Triclinic ScAu3O6 from first principles

The starting structure is a guess, made by putting other elements into another crystal's structure, and relaxing or resizing it with learned potentials.

How was it computed?
Structure relaxed by r2SCAN in our DFT code. Relaxed separately: PBEsol (our DFT code) and the machine-learned potential SevenNet-0+D3(BJ).

Computing times, on virtual CPUs of a shared AMD EPYC server
Method | k-points | One run
r2SCAN (our DFT code) | 6×5×5 | 70 s on 1 CPU
r2SCAN (VASP) | 6×5×5 | not given
PBEsol (our DFT code) | 6×5×5 | 46 s on 1 CPU
MS-PBEl (VASP) | 6×5×5 | not given
r2SCAN+rVV10 (our DFT code) | 6×5×5 | 52 s on 1 CPU
DSH (our DFT code) | 3×3×3 | 57 s on 1 CPU
HSE06 (our DFT code) | 3×2×2 | 23 s on 1 CPU
HSE06 (VASP) | 3×2×2 | not given
SevenNet-0+D3(BJ) | n/a | under 1 s on 1 CPU
One run is the wall time to compute the 10-atom cell from scratch, at fixed geometry with those k-points, plus any analysis of its bands, orbitals and charges, which differs between methods. One run of DSH (our DFT code) leaves out the run for its permittivity. Semilocal runs correct the energies, forces and stresses of HSE06 (our DFT code) and HSE06 (VASP) for a coarse k-mesh, and a single run's time leaves them out.

Where are the atoms?
Triclinic, P-1 (No. 2), with a = 4.366 Å, b = 5.727 Å, c = 5.833 Å, α = 112.1°, β = 92.9°, γ = 90.8°
O 2i (0.179, 0.143, 0.348), 2i (0.760, 0.311, 0.154), 2i (0.317, 0.655, 0.325)
Sc 1g (0, 1/2, 1/2)
Au 1a (0, 0, 0), 1e (1/2, 1/2, 0), 1f (1/2, 0, 1/2)

Sc has 6 O at 2.08 to 2.13 Å; Au has 4 O at 1.97 to 2.01 Å.

What is known of its stability?
At 0 K, PBEsol finds no imaginary vibration at the zone centre, though SevenNet-0+D3(BJ) finds a vibration that is very soft or unstable. The hybrid HSE06 in our DFT code relaxes the crystal into a higher symmetry, or very nearly so.

What does the calculation predict?
Formation energy (eV/atom): r2SCAN gives −1.096, PBEsol gives −1.021, SevenNet-0+D3(BJ) gives −0.999
Bulk modulus (GPa): PBEsol gives 115, SevenNet-0+D3(BJ) gives 86
Shear modulus (GPa): PBEsol gives 38, SevenNet-0+D3(BJ) gives 33